Relaxed crystal structures

Fe3CoPt2 (P-3m1), relaxed in PBE:
{"group": "P-3m1", "cell": {"a": 4.222, "c": 5.232}, "sites": [["Co", "1a", 0, 0, 0], ["Pt", "2d", "1/3", "2/3", 0.3469], ["Fe", "1b", 0, 0, 0.5], ["Fe", "2d", "1/3", "2/3", 0.8563]]}

Fe3CoPt2 (P4/mmm), relaxed in PBE:
{"group": "P4/mmm", "cell": {"a": 2.754, "c": 10.412}, "sites": [["Co", "1a", 0, 0, 0], ["Fe", "2h", 0.5, 0.5, 0.1449], ["Pt", "2g", 0, 0, 0.3234], ["Fe", "1d", 0.5, 0.5, 0.5]]}

Fe4Pt3Au (P4/mmm), relaxed in PBE:
{"group": "P4/mmm", "cell": {"a": 3.863, "c": 7.648}, "sites": [["Pt", "1a", 0, 0, 0], ["Au", "1c", 0.5, 0.5, 0], ["Fe", "4i", 0, 0.5, 0.2552], ["Pt", "1b", 0, 0, 0.5], ["Pt", "1d", 0.5, 0.5, 0.5]]}

Fe2Pd3Pt3 (Pmmm), relaxed in PBE:
{"group": "Pmmm", "cell": {"a": 3.907, "b": 3.919, "c": 7.712}, "sites": [["Pt", "1b", 0.5, 0, 0], ["Pd", "1e", 0, 0.5, 0], ["Fe", "2q", 0, 0, 0.2509], ["Pd", "2t", 0.5, 0.5, 0.2489], ["Pt", "1d", 0.5, 0, 0.5], ["Pt", "1g", 0, 0.5, 0.5]]}
